Relaxed structures: Fm-3m KI(110) on P63/mmc MoSe2(0001)

3 cells of KI(110) on 11 of MoSe2(0001), with [1-1-2] along [5-4-10]; the film is strained by +3.3% and −3.1% in the plane and +0.5% along its normal. The learned potential PET-MAD placed the film on the substrate, for up to three pairs of terminations. DFT then relaxed up to 6 Å on each side of the interface, with the rest of the substrate held and the rest of the film rigid, and the same atoms of each slab alone.

The interface (24 I, 24 K, 44 Mo and 88 Se atoms), relaxed in r2SCAN+rVV10:
180
Lattice="-1.655 8.5995 0 -11.5849 -2.8665 0 0 0 57.6" pbc="T T F"
Se -9.925 -1.911 6.909
Se -11.58 0.955 6.909
Se -8.27 0.955 6.909
Se -4.96 0.955 6.909
Se -1.65 0.955 6.909
Se -9.925 3.822 6.909
Se -6.615 3.822 6.909
Se -3.305 3.822 6.909
Se -8.27 6.688 6.909
Se -4.96 6.688 6.909
Se -1.65 6.688 6.909
Mo -11.582 -0.956 8.564
Mo -8.272 -0.956 8.564
Mo -4.962 -0.956 8.564
Mo -9.927 1.91 8.564
Mo -6.617 1.91 8.564
Mo -3.307 1.91 8.564
Mo -11.582 4.777 8.564
Mo -8.272 4.777 8.564
Mo -4.962 4.777 8.564
Mo -1.652 4.777 8.564
Mo -3.307 7.643 8.564
Se -9.928 -1.912 10.213
Se -11.582 0.954 10.213
Se -8.273 0.954 10.213
Se -4.963 0.954 10.213
Se -1.653 0.954 10.213
Se -9.928 3.821 10.213
Se -6.617 3.821 10.213
Se -3.308 3.821 10.213
Se -8.273 6.687 10.213
Se -4.963 6.687 10.213
Se -1.653 6.687 10.213
Se -11.585 -0.955 13.497
Se -8.275 -0.956 13.497
Se -4.965 -0.955 13.497
Se -9.93 1.911 13.497
Se -6.62 1.911 13.497
Se -3.31 1.911 13.497
Se -11.585 4.777 13.497
Se -8.275 4.778 13.497
Se -4.965 4.777 13.497
Se -1.655 4.777 13.497
Se -3.31 7.644 13.497
Mo -9.93 -1.911 15.157
Mo -11.585 0.956 15.157
Mo -8.275 0.956 15.157
Mo -4.965 0.956 15.157
Mo -1.655 0.956 15.157
Mo -9.93 3.822 15.157
Mo -6.62 3.822 15.157
Mo -3.31 3.822 15.157
Mo -8.275 6.689 15.157
Mo -4.965 6.689 15.157
Mo -1.655 6.689 15.157
Se -11.585 -0.955 16.816
Se -8.275 -0.956 16.816
Se -4.965 -0.955 16.816
Se -9.93 1.911 16.816
Se -6.62 1.911 16.816
Se -3.31 1.911 16.816
Se -11.585 4.777 16.816
Se -8.275 4.778 16.816
Se -4.965 4.777 16.816
Se -1.655 4.777 16.816
Se -3.31 7.644 16.816
Se -9.93 -1.911 20.06
Se -11.585 0.956 20.06
Se -8.275 0.956 20.06
Se -4.965 0.956 20.06
Se -1.655 0.956 20.06
Se -9.93 3.822 20.06
Se -6.62 3.822 20.06
Se -3.31 3.822 20.06
Se -8.275 6.689 20.06
Se -4.965 6.689 20.06
Se -1.655 6.689 20.06
Mo -11.585 -0.955 21.72
Mo -8.275 -0.956 21.72
Mo -4.965 -0.955 21.72
Mo -9.93 1.911 21.72
Mo -6.62 1.911 21.72
Mo -3.31 1.911 21.72
Mo -11.585 4.777 21.72
Mo -8.275 4.778 21.72
Mo -4.965 4.777 21.72
Mo -1.655 4.777 21.72
Mo -3.31 7.644 21.72
Se -9.93 -1.911 23.379
Se -11.585 0.956 23.379
Se -8.275 0.956 23.379
Se -4.965 0.956 23.379
Se -1.655 0.956 23.379
Se -9.93 3.822 23.379
Se -6.62 3.822 23.379
Se -3.31 3.822 23.379
Se -8.275 6.689 23.379
Se -4.965 6.689 23.379
Se -1.655 6.689 23.379
Se -11.584 -0.963 26.628
Se -8.277 -0.968 26.63
Se -4.965 -0.956 26.631
Se -9.931 1.913 26.627
Se -6.616 1.903 26.621
Se -3.306 1.903 26.631
Se -11.584 4.772 26.631
Se -8.274 4.772 26.625
Se -4.961 4.763 26.628
Se -1.658 4.771 26.636
Se -3.306 7.638 26.625
Mo -9.933 -1.922 28.29
Mo -1.654 0.947 28.289
Mo -11.584 0.951 28.28
Mo -8.274 0.952 28.274
Mo -4.963 0.957 28.292
Mo -9.928 3.823 28.292
Mo -6.622 3.81 28.282
Mo -3.309 3.806 28.293
Mo -8.274 6.679 28.283
Mo -4.963 6.68 28.274
Mo -1.653 6.687 28.289
Se -11.583 -0.955 29.939
Se -8.276 -0.957 29.942
Se -4.958 -0.961 29.942
Se -9.924 1.907 29.937
Se -6.63 1.902 29.938
Se -8.265 4.772 29.939
Se -4.969 4.771 29.939
Se -3.316 7.63 29.937
Se -3.302 1.898 29.953
Se -11.584 4.773 29.953
Se -1.653 4.772 29.951
K -6.528 -1.077 33.194
K -10.965 0.818 33.2
K -3.72 5.648 33.208
I -0.698 0.36 33.283
I -5.095 2.308 33.256
I -9.612 4.143 33.282
I -8.722 -0.117 35.641
I -5.967 6.568 35.631
K -2.929 1.306 35.699
K -7.344 3.223 35.678
I -1.555 4.651 35.664
K -11.76 5.132 35.72
K -6.517 -1.079 38.21
I -0.725 0.355 38.21
K -10.93 0.832 38.21
I -5.138 2.265 38.21
I -9.551 4.177 38.21
K -3.759 5.61 38.21
I -8.724 -0.123 40.702
K -2.931 1.31 40.702
K -7.345 3.221 40.702
I -1.552 4.654 40.702
K -11.758 5.132 40.702
I -5.965 6.565 40.702
K -6.517 -1.079 43.195
I -0.725 0.355 43.195
K -10.93 0.832 43.195
I -5.138 2.265 43.195
I -9.551 4.177 43.195
K -3.759 5.61 43.195
I -8.724 -0.123 45.687
K -2.931 1.31 45.687
K -7.345 3.221 45.687
I -1.552 4.654 45.687
K -11.758 5.132 45.687
I -5.965 6.565 45.687
K -6.512 -1.071 48.247
I -0.725 0.36 48.204
K -10.925 0.84 48.247
I -5.138 2.271 48.204
I -9.552 4.182 48.204
K -3.753 5.617 48.247
K -2.935 1.313 50.603
K -7.348 3.224 50.603
K -11.761 5.135 50.603
I -8.722 -0.121 50.706
I -1.55 4.657 50.706
I -5.964 6.568 50.706

The strained slab of Fm-3m KI(110) alone (24 I and 24 K atoms), relaxed in r2SCAN+rVV10:
48
Lattice="-1.655 8.5995 0 -11.5849 -2.8665 0 0 0 30.72" pbc="T T F"
I -0.719 0.355 6.603
I -5.133 2.266 6.603
I -9.546 4.177 6.603
K -6.516 -1.081 6.705
K -10.93 0.83 6.705
K -3.758 5.608 6.705
I -8.721 -0.123 9.105
K -2.926 1.309 9.06
K -7.339 3.22 9.06
I -1.549 4.655 9.105
K -11.752 5.131 9.06
I -5.962 6.566 9.105
K -6.513 -1.082 11.62
I -0.721 0.351 11.62
K -10.926 0.829 11.62
I -5.134 2.262 11.62
I -9.547 4.173 11.62
K -3.755 5.606 11.62
I -8.72 -0.127 14.113
K -2.927 1.306 14.113
K -7.341 3.217 14.113
I -1.548 4.651 14.113
K -11.754 5.128 14.113
I -5.961 6.562 14.113
K -6.513 -1.082 16.605
I -0.721 0.351 16.605
K -10.926 0.829 16.605
I -5.134 2.262 16.605
I -9.547 4.173 16.605
K -3.755 5.606 16.605
I -8.72 -0.127 19.098
K -2.927 1.306 19.098
K -7.341 3.217 19.098
I -1.548 4.651 19.098
K -11.754 5.128 19.098
I -5.961 6.562 19.098
I -0.721 0.356 21.614
I -5.135 2.267 21.614
I -9.548 4.178 21.614
K -6.508 -1.075 21.658
K -10.921 0.836 21.658
K -3.749 5.614 21.658
K -2.931 1.31 24.014
K -7.344 3.221 24.014
K -11.757 5.132 24.014
I -8.718 -0.124 24.117
I -1.546 4.653 24.117
I -5.96 6.564 24.117
